Relaxed structures from a DFT study of these cases:
- the reaction Hf(PEt3)* + PEt3(g) → Hf(PEt3)2* at a top Hf atom (originally bonded to 4 O and 3 Cl) on chlorinated monoclinic HfO2(-111), with 9.2 Cl per nm²
- the reaction Hf(PEt3)2* + 4 Cl* → Hf vacancy + HfCl4(PEt3)2(g) at a top Hf atom (originally bonded to 4 O and 3 Cl) on chlorinated monoclinic HfO2(-111), with 9.2 Cl per nm²
- the reaction Hf* + 4 Cl* → Hf vacancy + HfCl4(g) at a top Hf atom (originally bonded to 4 O and 3 Cl) on chlorinated monoclinic HfO2(-111), with 9.2 Cl per nm²
- the reaction Hf* + 4 Cl* + 2 PEt3(g) → Hf vacancy + HfCl4(PEt3)2(g) at a top Hf atom (originally bonded to 4 O and 3 Cl) on chlorinated monoclinic HfO2(-111), with 9.2 Cl per nm²
- a top Hf atom (originally bonded to 4 O and 3 Cl) carrying 1 PEt3 on chlorinated monoclinic HfO2(-111), with 9.2 Cl per nm²
- a top Hf atom (originally bonded to 4 O and 3 Cl) carrying 2 PEt3 on chlorinated monoclinic HfO2(-111), with 9.2 Cl per nm²

They can include metastable forms and reference structures, such as a clean host or a free molecule. Learned potentials proposed many of the starting structures, and made any amorphous part.

A slab (C12Cl24H30Hf36O60P2), relaxed in r2SCAN+rVV10 with the first 42 atoms held:
164
Lattice="11.8704 0 0 -4.9449 11.0328 0 0 0 30" pbc="T T F"
Cl 4.511 2.11 6
Cl -1.092 5.788 6.001
Cl 5.171 9.465 6
Cl -0.351 2.509 6.469
Cl 5.913 6.187 6.468
Cl 0.31 9.863 6.469
Cl 7.944 3.608 6.684
Cl 2.34 7.286 6.684
Cl -3.265 10.963 6.684
Cl 7.888 0.628 6.99
Cl 2.283 4.305 6.99
Cl -3.322 7.982 6.99
O 10.39 0.469 8.192
Hf 9.594 2.335 8.177
O 4.785 4.146 8.191
Hf 3.989 6.012 8.177
O -0.821 7.824 8.192
Hf -1.616 9.69 8.177
Hf 3.752 2.41 8.281
Hf -1.853 6.087 8.281
Hf 4.413 9.765 8.281
O 4.139 0.48 8.472
O -1.466 4.158 8.473
O 4.799 7.835 8.473
Hf 6.124 0.074 8.667
Hf 0.519 3.752 8.666
Hf 6.784 7.429 8.666
O 1.78 2.051 8.759
O 8.045 5.729 8.76
O 2.44 9.406 8.759
Hf 0.452 0.42 8.874
Hf 6.717 4.098 8.874
Hf 1.112 7.775 8.874
O 5.896 2.092 9.122
O 0.29 5.77 9.121
O 6.556 9.447 9.121
O -0.585 2.196 9.509
O 5.681 5.873 9.509
O 0.076 9.551 9.509
O 8.383 2.891 9.671
O 2.777 6.569 9.671
O -2.828 10.246 9.671
O 3.751 2.905 10.36
O -1.864 6.611 10.4
O 4.442 10.24 10.385
O 6.633 0.182 10.728
O 0.983 3.858 10.729
O 7.278 7.55 10.764
O 0.236 0.289 10.987
O 6.501 3.965 10.959
O 0.873 7.65 10.996
Hf 5.449 2.04 11.245
Hf -0.185 5.712 11.302
Hf 6.114 9.36 11.264
O 4.228 0.41 11.486
O -1.405 4.07 11.512
Hf -0.277 2.294 11.638
Hf 5.978 5.958 11.607
O 4.894 7.738 11.592
Hf 0.406 9.647 11.615
Hf 8.526 3.461 11.692
Hf -2.654 10.848 11.667
O 9.67 1.665 11.845
O 4.015 5.348 11.756
Hf 2.894 7.132 11.762
O -1.531 9.062 11.844
Hf 8.388 0.074 11.916
Hf 2.749 3.785 11.907
Hf -2.797 7.433 12.002
O 1.801 1.835 12.261
O 8.031 5.474 12.292
O 2.452 9.176 12.279
O 7.225 1.947 12.487
O 1.562 5.597 12.481
O -3.948 9.336 12.51
O 4.558 2.947 12.804
O -1.182 6.536 12.918
O 5.177 10.178 12.884
O 5.802 5.668 13.634
O -0.131 2.687 13.672
O 0.555 10.168 13.658
O 2.659 0.009 13.843
O 8.908 3.539 13.843
O 3.114 7.179 13.821
O 8.022 0.035 13.994
O 2.562 3.805 14.039
O 8.31 7.332 14.077
Hf 1.528 1.735 14.366
Hf 4.765 4.135 14.437
Hf 7.76 5.318 14.402
Hf 2.297 8.987 14.444
O 0.247 0.13 14.543
Hf 7.829 1.935 14.65
Hf -3.567 9.378 14.582
O 6.599 3.553 14.833
Hf 1.986 5.723 14.795
O 0.866 7.497 14.823
O -1.612 8.802 14.77
Hf 5.113 10.645 14.825
O 0.078 5.058 15.002
Hf -1.068 6.825 15.03
Hf -0.685 10.49 15.129
O 9.751 1.57 15.233
Hf -1.279 3.564 15.293
O 9.489 5.308 15.399
O 3.851 9.297 15.531
Cl 4.069 1.888 15.699
O 3.809 5.264 15.821
Cl 6.478 8.842 16.082
Cl 0.89 2.593 16.551
Cl 6.624 5.769 16.716
Cl 0.994 9.732 16.693
Cl -2.655 10.509 16.825
Cl 7.224 1.527 16.902
Cl 1.708 6.019 17.367
Cl -1.36 7.273 17.4
Cl 9.982 3.517 17.635
Hf 4.187 5.711 17.859
Cl 4.093 8.058 18.292
Cl 4.679 3.422 18.377
H 8.057 7.095 18.407
H 6.867 8.317 18.772
H 2.137 2.322 19.133
H 7.417 4.264 19.11
H 0.661 4.457 19.092
C 7.494 7.545 19.224
H 0.447 2.11 19.58
H 1.593 7.92 19.588
H -2.787 8.904 19.663
P 6.323 6.247 19.817
C 1.385 2.582 19.879
C 1.175 4.09 19.981
H 0.24 6.872 19.988
C 7.327 4.731 20.096
H 9.391 5.391 20.057
P 2.703 5.112 20.223
C -3.396 8.181 20.21
C 1.08 7.425 20.412
H -2.714 7.454 20.647
H 6.693 4.054 20.678
C 8.712 4.856 20.722
H 1.691 2.148 20.832
H 0.519 4.321 20.828
H 9.132 3.859 20.871
H 3.716 3.11 20.976
H 4.359 8.298 21.01
H -3.89 8.713 21.022
H 0.673 8.195 21.07
H 5.944 9.021 21.053
C 2.022 6.515 21.198
C 3.619 4.088 21.451
H 4.636 4.467 21.526
C 5.945 6.887 21.512
C 5.311 8.277 21.536
H 2.864 7.085 21.597
H 8.694 5.362 21.69
H 5.3 6.176 22.029
H 1.497 6.079 22.053
H 6.893 6.897 22.06
H 5.146 8.597 22.567
H 1.944 3.631 22.77
C 2.982 3.962 22.83
H 3.527 3.23 23.43
H 2.998 4.909 23.372

A slab (C12Cl24H30Hf36O60P2), relaxed in r2SCAN+rVV10 with the first 42 atoms held:
164
Lattice="11.8704 0 0 -4.9449 11.0328 0 0 0 30" pbc="T T F"
Cl 4.511 2.11 6
Cl -1.092 5.788 6.001
Cl 5.171 9.465 6
Cl -0.351 2.509 6.469
Cl 5.913 6.187 6.468
Cl 0.31 9.863 6.469
Cl 7.944 3.608 6.684
Cl 2.34 7.286 6.684
Cl -3.265 10.963 6.684
Cl 7.888 0.628 6.99
Cl 2.283 4.305 6.99
Cl -3.322 7.982 6.99
O 10.39 0.469 8.192
Hf 9.594 2.335 8.177
O 4.785 4.146 8.191
Hf 3.989 6.012 8.177
O -0.821 7.824 8.192
Hf -1.616 9.69 8.177
Hf 3.752 2.41 8.281
Hf -1.853 6.087 8.281
Hf 4.413 9.765 8.281
O 4.139 0.48 8.472
O -1.466 4.158 8.473
O 4.799 7.835 8.473
Hf 6.124 0.074 8.667
Hf 0.519 3.752 8.666
Hf 6.784 7.429 8.666
O 1.78 2.051 8.759
O 8.045 5.729 8.76
O 2.44 9.406 8.759
Hf 0.452 0.42 8.874
Hf 6.717 4.098 8.874
Hf 1.112 7.775 8.874
O 5.896 2.092 9.122
O 0.29 5.77 9.121
O 6.556 9.447 9.121
O -0.585 2.196 9.509
O 5.681 5.873 9.509
O 0.076 9.551 9.509
O 8.383 2.891 9.671
O 2.777 6.569 9.671
O -2.828 10.246 9.671
O 3.74 2.902 10.375
O -1.838 6.609 10.368
O 4.444 10.216 10.389
O 6.632 0.18 10.734
O 0.979 3.851 10.738
O 7.27 7.561 10.751
O 0.226 0.296 10.983
O 6.493 3.955 10.954
O 0.881 7.643 10.994
Hf 5.425 2.023 11.237
Hf -0.155 5.711 11.294
Hf 6.104 9.365 11.314
O 4.212 0.412 11.468
O -1.423 4.095 11.531
Hf -0.302 2.299 11.638
Hf 5.963 5.918 11.61
Hf 0.417 9.653 11.606
Hf 8.511 3.508 11.667
O 4.019 5.324 11.749
O 4.915 7.703 11.67
Hf -2.669 10.865 11.66
Hf 2.903 7.111 11.771
O -1.527 9.091 11.824
Hf 8.441 0.032 11.94
O 9.629 1.709 11.865
Hf 2.75 3.763 11.949
Hf -2.764 7.463 11.923
O 8.036 5.559 12.238
O 1.742 1.84 12.296
O 2.448 9.155 12.274
O 7.211 1.953 12.452
O 1.579 5.57 12.494
O -3.933 9.345 12.497
O 4.512 2.853 12.85
O -1.107 6.587 12.876
O 5.173 10.208 12.904
O 5.896 5.197 13.635
O 0.508 10.169 13.641
O -0.229 2.678 13.68
O 3.092 7.153 13.824
O 2.631 0.052 13.851
O 8.644 3.651 13.856
O 8.538 7.349 14.002
O 3.029 11.027 14.004
O 2.545 3.758 14.088
Hf 1.414 1.724 14.405
Hf 7.805 5.537 14.377
Hf 2.276 8.982 14.43
Hf 7.727 1.92 14.452
O 0.208 0.082 14.593
Hf 4.737 3.836 14.621
Hf -3.571 9.389 14.574
Hf 2.002 5.69 14.811
O -1.566 8.845 14.795
O 0.067 5.049 14.953
Hf -1.024 6.853 14.996
O 0.916 7.52 14.991
Hf -0.731 10.563 15.106
Hf 5.07 10.663 15.069
O 9.589 1.639 15.172
O 6.169 2.663 15.271
Hf -1.377 3.568 15.295
O -2.358 5.354 15.376
Cl 6.31 8.297 15.411
O 3.778 9.246 15.546
O 3.823 5.199 15.845
Cl 3.574 1.838 15.99
Cl 0.568 2.521 16.583
Cl 6.677 5.335 16.605
Cl 1.157 10.358 16.622
Cl -2.818 10.288 16.834
Cl 1.619 5.618 17.382
Cl -1.245 7.273 17.397
Cl 5.596 10.864 17.424
Cl 9.546 3.439 17.527
Hf 4.104 5.558 17.899
Cl 3.926 7.888 18.14
H 8.002 7.109 18.208
H 6.663 8.239 18.319
Cl 4.823 3.341 18.526
H 2.005 3.047 18.736
C 7.329 7.605 18.911
H 7.524 4.311 19.062
H -3.095 9.136 19.286
H -0.288 3.551 19.593
H 0.315 5.785 19.631
P 6.289 6.267 19.644
C 1.853 3.224 19.8
H -2.479 5.759 19.838
H 0.173 1.89 19.891
H 1.706 7.869 19.873
C -3.73 8.471 19.871
C 7.42 4.864 19.997
P 2.492 4.927 20.149
C 0.402 2.924 20.158
H 2.542 2.543 20.306
C 0.977 5.918 20.488
H -3.078 7.884 20.517
H 7.502 9.094 20.499
C 8.805 5.18 20.554
H 6.863 4.204 20.671
H 9.343 4.246 20.73
C 1.212 7.404 20.726
H 5.289 8.913 20.799
H 0.254 7.908 20.869
H 3.979 7.785 21.03
H 0.195 3.055 21.221
H 0.473 5.459 21.342
C 5.942 6.906 21.336
C 4.96 8.069 21.406
H 8.763 5.726 21.499
H 4.225 4.234 21.626
H 1.818 7.587 21.616
C 3.277 4.752 21.802
H 6.908 7.2 21.755
H 5.596 6.061 21.931
H 3.524 5.76 22.14
H 4.85 8.414 22.437
H 2.232 3 22.568
C 2.463 4.023 22.867
H 1.522 4.533 23.078
H 3.026 3.975 23.801

A slab (C12Cl24H30Hf36O60P2), relaxed in r2SCAN+rVV10 with the first 42 atoms held:
164
Lattice="11.8704 0 0 -4.9449 11.0328 0 0 0 30" pbc="T T F"
Cl 4.511 2.11 6
Cl -1.092 5.788 6.001
Cl 5.171 9.465 6
Cl -0.351 2.509 6.469
Cl 5.913 6.187 6.468
Cl 0.31 9.863 6.469
Cl 7.944 3.608 6.684
Cl 2.34 7.286 6.684
Cl -3.265 10.963 6.684
Cl 7.888 0.628 6.99
Cl 2.283 4.305 6.99
Cl -3.322 7.982 6.99
O 10.39 0.469 8.192
Hf 9.594 2.335 8.177
O 4.785 4.146 8.191
Hf 3.989 6.012 8.177
O -0.821 7.824 8.192
Hf -1.616 9.69 8.177
Hf 3.752 2.41 8.281
Hf -1.853 6.087 8.281
Hf 4.413 9.765 8.281
O 4.139 0.48 8.472
O -1.466 4.158 8.473
O 4.799 7.835 8.473
Hf 6.124 0.074 8.667
Hf 0.519 3.752 8.666
Hf 6.784 7.429 8.666
O 1.78 2.051 8.759
O 8.045 5.729 8.76
O 2.44 9.406 8.759
Hf 0.452 0.42 8.874
Hf 6.717 4.098 8.874
Hf 1.112 7.775 8.874
O 5.896 2.092 9.122
O 0.29 5.77 9.121
O 6.556 9.447 9.121
O -0.585 2.196 9.509
O 5.681 5.873 9.509
O 0.076 9.551 9.509
O 8.383 2.891 9.671
O 2.777 6.569 9.671
O -2.828 10.246 9.671
O 3.762 2.891 10.362
O -1.86 6.606 10.391
O 4.435 10.242 10.399
O 6.637 0.179 10.733
O 0.989 3.867 10.725
O 7.269 7.554 10.78
O 0.233 0.289 10.988
O 6.492 3.961 10.961
O 0.879 7.649 10.992
Hf 5.476 2.021 11.243
Hf -0.195 5.712 11.278
Hf 6.085 9.389 11.319
O 4.226 0.417 11.484
O -1.411 4.076 11.492
Hf -0.289 2.294 11.638
Hf 5.969 5.963 11.6
O 4.877 7.733 11.578
Hf 0.415 9.658 11.615
Hf 8.523 3.462 11.681
Hf 2.902 7.156 11.745
Hf -2.654 10.851 11.662
O 9.666 1.68 11.843
O 3.998 5.341 11.784
O -1.525 9.066 11.842
Hf 2.752 3.749 11.881
Hf 8.429 0.054 11.981
Hf -2.786 7.441 11.992
O 1.78 1.83 12.257
O 8.007 5.49 12.271
O 2.434 9.176 12.292
O 7.232 1.933 12.482
O 1.546 5.593 12.498
O -3.932 9.333 12.514
O 4.577 2.936 12.818
O -1.131 6.535 12.902
O 5.163 10.191 12.929
O -0.139 2.731 13.665
O 5.779 5.699 13.652
O 0.528 10.185 13.664
O 2.652 0.047 13.839
O 8.867 3.592 13.81
O 3.099 7.184 13.804
O 2.552 3.774 13.997
O 7.99 0.019 14.057
O 8.493 7.292 14.057
Hf 1.469 1.723 14.376
Hf 4.72 4.148 14.408
Hf 7.755 5.314 14.361
Hf 2.263 8.989 14.471
O 0.222 0.121 14.578
Hf 7.798 1.94 14.622
Hf 1.908 5.709 14.6
Hf -3.579 9.392 14.564
O 6.547 3.554 14.778
O -1.603 8.848 14.801
O 0.861 7.478 14.903
Hf -1.136 6.854 15.019
O 9.715 1.658 15.135
O 0.067 5.098 15.103
Hf -0.706 10.55 15.129
Hf 5.073 10.659 15.103
Hf -1.324 3.576 15.306
O 9.456 5.312 15.411
Cl 6.329 8.419 15.522
O 3.756 9.253 15.603
Cl 4.01 1.949 15.798
O 3.58 5.179 15.907
Cl 0.84 2.648 16.543
Cl 6.594 5.61 16.745
Cl 0.906 9.769 16.725
Cl -2.758 10.498 16.799
Cl 7.192 1.526 16.861
Cl -1.387 7.269 17.408
Cl 5.607 10.966 17.459
Cl 9.88 3.533 17.625
Hf 4.241 5.458 17.815
Cl 3.165 7.529 18.052
H 7.716 7.594 18.254
H 6.264 8.568 18.339
H 0.21 5.31 18.505
H 2.363 2.272 18.582
Cl 5.045 3.387 18.701
C 6.984 8.015 18.947
H -0.085 2.399 19.219
H 7.527 4.732 19.206
H -3.669 9.729 19.316
P 2.249 4.505 19.5
C 0.571 5.248 19.535
C 2.057 2.662 19.552
P 6.086 6.58 19.665
H 1.151 7.344 19.713
H 0.73 1.022 19.931
C 0.688 2.113 19.933
H -2.671 6.411 19.93
C 7.674 8.98 19.908
H -0.096 4.543 20.038
C 7.345 5.316 20.111
H -0.519 7.002 20.118
C 0.498 6.621 20.199
H 2.826 2.326 20.252
H -3.466 8.488 20.549
H 4.784 9.131 20.538
H 6.96 9.51 20.54
C 8.674 5.805 20.669
H 6.843 4.635 20.807
H 3.523 7.961 20.834
H 0.373 2.436 20.927
H 9.31 4.944 20.891
H 3.945 4.475 21.177
C 2.923 4.864 21.175
C 4.476 8.33 21.211
H 2.991 5.95 21.264
H 0.757 6.576 21.259
C 5.522 7.221 21.296
H 8.563 6.385 21.588
H 6.419 7.584 21.806
H 5.153 6.375 21.879
H 4.306 8.766 22.198
H 2.144 3.187 22.322
C 2.129 4.277 22.339
H 1.087 4.598 22.324
H 2.564 4.599 23.287

A slab (C12Cl24H30Hf36O60P2), relaxed in r2SCAN+rVV10 with the first 42 atoms held:
164
Lattice="11.8704 0 0 -4.9449 11.0328 0 0 0 30" pbc="T T F"
Cl 4.511 2.11 6
Cl -1.092 5.788 6.001
Cl 5.171 9.465 6
Cl -0.351 2.509 6.469
Cl 5.913 6.187 6.468
Cl 0.31 9.863 6.469
Cl 7.944 3.608 6.684
Cl 2.34 7.286 6.684
Cl -3.265 10.963 6.684
Cl 7.888 0.628 6.99
Cl 2.283 4.305 6.99
Cl -3.322 7.982 6.99
O 10.39 0.469 8.192
Hf 9.594 2.335 8.177
O 4.785 4.146 8.191
Hf 3.989 6.012 8.177
O -0.821 7.824 8.192
Hf -1.616 9.69 8.177
Hf 3.752 2.41 8.281
Hf -1.853 6.087 8.281
Hf 4.413 9.765 8.281
O 4.139 0.48 8.472
O -1.466 4.158 8.473
O 4.799 7.835 8.473
Hf 6.124 0.074 8.667
Hf 0.519 3.752 8.666
Hf 6.784 7.429 8.666
O 1.78 2.051 8.759
O 8.045 5.729 8.76
O 2.44 9.406 8.759
Hf 0.452 0.42 8.874
Hf 6.717 4.098 8.874
Hf 1.112 7.775 8.874
O 5.896 2.092 9.122
O 0.29 5.77 9.121
O 6.556 9.447 9.121
O -0.585 2.196 9.509
O 5.681 5.873 9.509
O 0.076 9.551 9.509
O 8.383 2.891 9.671
O 2.777 6.569 9.671
O -2.828 10.246 9.671
O 3.762 2.918 10.354
O -1.877 6.582 10.414
O 4.448 10.284 10.389
O 6.62 0.183 10.727
O 0.99 3.86 10.727
O 7.287 7.542 10.765
O 0.235 0.281 10.996
O 6.494 3.983 10.962
O 0.883 7.646 10.996
Hf 5.47 2.003 11.228
Hf -0.188 5.701 11.26
Hf 6.107 9.383 11.285
O 4.854 7.762 11.421
O 4.213 0.408 11.504
O -1.413 4.085 11.544
Hf -0.274 2.298 11.643
Hf 5.967 5.972 11.561
Hf 8.51 3.457 11.724
Hf 2.912 7.196 11.716
Hf 0.401 9.649 11.652
Hf -2.676 10.821 11.688
O 4.051 5.378 11.832
O -1.554 9.039 11.809
Hf 8.386 0.095 11.949
O 9.677 1.686 11.851
Hf 2.787 3.769 11.906
Hf -2.799 7.445 12.022
O 1.78 1.829 12.284
O 2.472 9.209 12.264
O 7.222 1.958 12.44
O 7.947 5.489 12.383
O 1.571 5.567 12.469
O -3.958 9.276 12.561
O 4.525 2.907 12.779
O -1.082 6.57 12.904
O 5.168 10.185 12.903
O 0.502 9.995 13.648
O -0.178 2.711 13.68
O 3.03 7.239 13.762
O -2.311 10.966 13.801
O 8.837 3.495 13.884
O 8.034 0.08 14.027
O 2.544 3.727 14.031
Cl 5.765 6.691 14.013
O -3.238 7.336 14.172
Hf 1.532 1.666 14.416
Hf 7.841 5.333 14.493
Hf 1.923 5.687 14.533
Hf 2.254 9.021 14.478
O 0.247 0.087 14.583
O 5.636 1.382 14.733
Hf 7.602 1.968 14.739
Hf 4.544 3.129 14.733
O 6.464 3.843 14.709
Hf -3.439 9.369 14.689
Hf -1.06 6.91 14.946
Hf 5.097 10.675 14.867
O 0.931 7.456 15.048
O -1.467 8.908 14.952
O 0.127 5.059 15.068
Hf -0.643 10.873 15.133
Hf -1.274 3.488 15.226
O 9.653 1.577 15.383
O 3.323 1.708 15.444
O -2.262 5.268 15.35
O 3.858 9.291 15.549
Cl 3.687 5.135 16.288
Cl 6.562 8.929 16.265
Cl 0.65 2.487 16.618
Cl 1.054 9.966 16.702
Cl -2.551 10.516 16.913
Cl 7.287 5.792 17.007
Cl 7.233 2.135 17.134
Cl -1.528 7.183 17.459
Cl 10.013 3.83 17.845
H 5.286 7.047 18.139
H 5.461 4.048 18.223
H 0.789 4.759 18.943
H 0.757 7.488 18.916
Hf 8.836 5.734 19.068
C 5.226 7.09 19.227
H 3.347 8.132 19.227
C 5.203 4.177 19.275
H 4.141 4.439 19.316
H 3.17 6.388 19.303
H 5.802 7.969 19.524
H -0.985 9.166 19.46
H 4.895 2.067 19.555
C 3.774 7.224 19.658
P 6.157 5.638 19.858
H 6.51 2.598 20.01
C 5.457 2.874 20.029
C 0.669 4.801 20.031
C 0.433 7.595 19.955
H 0.577 9.735 20.047
Cl -3.395 7.883 20.056
H -0.559 3.011 20.164
C -0.189 8.967 20.175
H 1.172 2.729 20.333
P -0.586 6.113 20.338
H 1.615 5.17 20.439
C 0.359 3.415 20.583
H 1.329 7.485 20.571
H 3.666 7.289 20.743
Cl 8.771 4.126 20.858
H 5.137 2.938 21.07
H -0.606 9.071 21.179
H 0.255 3.43 21.67
C 5.804 5.615 21.661
H 4.723 5.459 21.756
H 5.842 7.765 22.033
H 6.288 4.719 22.054
C -0.767 6.188 22.165
C 6.246 6.84 22.45
H -1.51 6.967 22.361
H -1.233 5.248 22.464
H 7.331 6.932 22.454
H 1.282 5.702 22.727
H 0.925 7.431 22.757
C 0.512 6.442 22.956
H 5.906 6.76 23.484
H 0.31 6.381 24.027

A slab (C12Cl24H30Hf36O60P2), relaxed in r2SCAN+rVV10 with the first 42 atoms held:
164
Lattice="11.8704 0 0 -4.9449 11.0328 0 0 0 30" pbc="T T F"
Cl 4.511 2.11 6
Cl -1.092 5.788 6.001
Cl 5.171 9.465 6
Cl -0.351 2.509 6.469
Cl 5.913 6.187 6.468
Cl 0.31 9.863 6.469
Cl 7.944 3.608 6.684
Cl 2.34 7.286 6.684
Cl -3.265 10.963 6.684
Cl 7.888 0.628 6.99
Cl 2.283 4.305 6.99
Cl -3.322 7.982 6.99
O 10.39 0.469 8.192
Hf 9.594 2.335 8.177
O 4.785 4.146 8.191
Hf 3.989 6.012 8.177
O -0.821 7.824 8.192
Hf -1.616 9.69 8.177
Hf 3.752 2.41 8.281
Hf -1.853 6.087 8.281
Hf 4.413 9.765 8.281
O 4.139 0.48 8.472
O -1.466 4.158 8.473
O 4.799 7.835 8.473
Hf 6.124 0.074 8.667
Hf 0.519 3.752 8.666
Hf 6.784 7.429 8.666
O 1.78 2.051 8.759
O 8.045 5.729 8.76
O 2.44 9.406 8.759
Hf 0.452 0.42 8.874
Hf 6.717 4.098 8.874
Hf 1.112 7.775 8.874
O 5.896 2.092 9.122
O 0.29 5.77 9.121
O 6.556 9.447 9.121
O -0.585 2.196 9.509
O 5.681 5.873 9.509
O 0.076 9.551 9.509
O 8.383 2.891 9.671
O 2.777 6.569 9.671
O -2.828 10.246 9.671
O 3.764 2.923 10.35
O -1.873 6.585 10.422
O 4.449 10.295 10.387
O 6.618 0.188 10.728
O 0.992 3.86 10.724
O 7.291 7.547 10.761
O 0.233 0.275 10.995
O 6.492 3.984 10.965
O 0.884 7.648 10.995
Hf 5.472 2.002 11.225
Hf -0.186 5.702 11.258
Hf 6.105 9.38 11.284
O 4.845 7.766 11.382
O 4.209 0.402 11.494
O -1.414 4.09 11.531
Hf -0.279 2.295 11.628
Hf 5.978 5.973 11.567
Hf 8.503 3.488 11.741
Hf 2.919 7.203 11.709
Hf 0.395 9.649 11.654
Hf -2.676 10.808 11.689
O -1.553 9.029 11.822
Hf 8.388 0.105 11.943
O 9.676 1.699 11.869
Hf 2.788 3.768 11.9
O 4.059 5.375 11.858
Hf -2.812 7.426 12.033
O 1.776 1.82 12.28
O 2.466 9.218 12.265
O 7.224 1.968 12.442
O 7.947 5.506 12.39
O 1.576 5.571 12.46
O -3.957 9.267 12.57
O 4.497 2.866 12.774
O -1.069 6.559 12.922
O 5.162 10.184 12.896
O -0.171 2.744 13.659
O 0.49 10.005 13.657
O 3.035 7.252 13.752
O -2.299 10.953 13.809
O 8.86 3.536 13.897
Cl 5.812 6.813 13.949
O 8.036 0.097 14.024
O 2.53 3.723 14.025
O -3.197 7.338 14.191
Hf 1.542 1.67 14.401
O 0.251 0.098 14.549
Hf 1.934 5.696 14.509
Hf 2.255 9.033 14.47
O 6.45 3.851 14.581
Hf 7.815 5.377 14.602
Hf 7.608 1.996 14.716
Hf 4.547 3.137 14.718
Hf -3.435 9.373 14.696
O 5.649 1.397 14.789
Hf -1.056 6.898 14.947
Hf 5.1 10.687 14.856
O 0.938 7.462 15.042
O -1.467 8.899 15.032
O 0.142 5.063 15.075
Hf -1.268 3.492 15.177
Hf -0.638 10.881 15.15
O 9.666 1.593 15.371
O 3.314 1.713 15.441
O -2.247 5.275 15.46
O 3.861 9.3 15.539
Cl 3.776 5.173 16.19
Cl 6.554 9.007 16.29
Cl 0.577 2.45 16.609
Cl 1.099 10.019 16.7
Cl 7.106 5.889 16.856
Cl -2.549 10.543 16.934
Cl 7.339 2.325 17.109
Cl -1.179 7.234 17.627
H 1.784 6.887 17.656
H 3.814 8.198 17.968
H 2.019 4.177 18.11
Cl -1.717 3.966 18.195
H 4.186 6.615 18.634
C 2.069 7.155 18.679
C 3.554 7.494 18.763
H 6.914 4.461 18.949
H 1.46 8.03 18.919
H 6.422 7.085 19.031
H -3.487 8.604 18.953
C 2.252 4.272 19.172
H 3.334 4.418 19.241
H 6.943 9.485 19.438
H 2.366 2.15 19.535
Hf -1.317 5.83 19.687
P 1.421 5.801 19.73
H 3.797 7.96 19.72
C 7.643 8.706 19.746
H 0.749 2.818 19.752
C 1.81 3.011 19.909
C 6.905 4.509 20.04
C 6.893 7.396 19.965
H 6.705 2.384 20.285
H 8.376 2.931 20.293
H 5.879 4.736 20.352
P 7.912 5.968 20.515
C 7.368 3.18 20.626
H -3.708 9.044 20.642
H 6.098 7.513 20.71
Cl -0.966 7.872 20.881
H 1.975 3.084 20.986
H 4.179 6.212 21.076
C 2.028 6.121 21.435
Cl -1.101 4.369 21.558
H 3.614 4.64 21.637
H 1.874 7.191 21.601
H 7.359 3.183 21.717
C 3.469 5.716 21.736
H 1.34 5.609 22.11
C 7.712 5.969 22.345
H 6.658 5.714 22.516
H 8.312 5.144 22.731
H 7.459 8.102 22.703
H 3.721 5.988 22.764
H -2.757 7.529 22.917
C 8.066 7.268 23.058
H 7.884 7.161 24.129
